Relaxed point defects in TaGe4W2Si12Mo5 (P4/mmm)

Each is one defect in a periodic cell, named by the atoms that it adds and removes. Nearby atoms may have rearranged, and its site needn't be the most stable one. Unless it was free, the lattice is the bulk crystal's, which may come from another functional.

One interstitial H atom (Ge16HMo20Si48Ta4W8), relaxed in r2SCAN with the lattice free:
97
Lattice="6.4821 0 0 6.4821 6.4879 0 -16.2054 -16.2199 31.8297" pbc="T T T"
Ta 3.24 0.004 0.012
Ta 6.481 0.008 0.009
Ta 3.24 3.235 0.012
Ta 6.481 3.231 0.009
Ge 1.62 1.62 1.421
Ge 4.861 1.62 1.421
Ge 8.105 4.864 1.422
Ge 11.34 4.864 1.422
Ge -0.001 -0.004 2.888
Ge 3.24 -0.002 2.887
Ge 3.24 3.241 2.887
Ge 6.481 3.243 2.888
W -1.622 -1.624 4.25
W 1.621 -1.624 4.25
W 1.62 1.62 4.25
W 4.86 1.62 4.25
Si -0.001 -0.002 5.531
Si 3.24 -0.002 5.532
Si 3.24 3.241 5.532
Si 6.481 3.241 5.531
Si -1.621 -1.624 6.846
Si 1.62 -1.624 6.846
Si 1.62 1.62 6.846
Si 4.861 1.62 6.846
Mo -3.242 -3.246 8.131
Mo -0.001 -3.246 8.131
Mo -0.001 -0.002 8.131
Mo 3.24 -0.002 8.131
Si -1.621 -1.624 9.41
Si 1.62 -1.624 9.41
Si 1.62 1.62 9.409
Si 4.861 1.62 9.409
Si -3.242 -3.246 10.743
Si -0.001 -3.246 10.743
Si -0.001 -0.002 10.743
Si 3.24 -0.002 10.743
Mo -4.862 -4.868 12.024
Mo -1.621 -4.868 12.024
Mo -1.621 -1.624 12.024
Mo 1.62 -1.624 12.024
Si -6.483 -6.49 13.302
Si -3.242 -6.49 13.302
Si -3.242 -3.246 13.302
Si -0.001 -3.246 13.302
Si -4.862 -4.868 14.636
Si -1.621 -4.868 14.636
Si -1.621 -1.624 14.636
Si 1.62 -1.624 14.636
Mo -6.483 -6.49 15.917
Mo -3.242 -6.49 15.917
Mo -3.242 -3.246 15.917
Mo -0.001 -3.246 15.917
Si -8.104 -8.112 17.195
Si -4.862 -8.112 17.195
Si -4.862 -4.868 17.195
Si -1.621 -4.868 17.195
Si -6.483 -6.49 18.529
Si -3.242 -6.49 18.529
Si -3.242 -3.246 18.529
Si -0.001 -3.246 18.529
Mo -8.103 -8.112 19.809
Mo -4.862 -8.112 19.809
Mo -4.862 -4.868 19.809
Mo -1.621 -4.868 19.809
Si -9.724 -9.734 21.087
Si -6.483 -9.734 21.087
Si -6.483 -6.49 21.087
Si -3.242 -6.49 21.087
Si -11.345 -11.356 22.421
Si -8.103 -11.356 22.421
Si -8.104 -8.112 22.421
Si -4.862 -8.112 22.421
Mo -9.724 -9.735 23.702
Mo -6.483 -9.734 23.702
Mo -6.483 -6.491 23.702
Mo -3.242 -6.49 23.702
Si -11.344 -11.356 24.983
Si -8.104 -11.356 24.983
Si -8.105 -8.112 24.983
Si -4.861 -8.112 24.983
Si -9.724 -12.971 26.3
Si -6.483 -12.974 26.293
Si -9.724 -9.741 26.3
Si -6.483 -9.739 26.293
W -11.347 -11.356 27.588
W -8.101 -11.356 27.588
W -4.857 -8.112 27.578
W -1.627 -8.112 27.578
Ge -12.965 -13.02 28.92
Ge -9.724 -12.994 28.946
Ge -6.483 -9.693 28.92
Ge -3.242 -9.718 28.946
Ge -14.581 -14.6 30.441
Ge -11.349 -14.6 30.441
Ge -7.973 -11.356 30.379
Ge -4.993 -11.356 30.379
H -9.724 -11.356 30.931
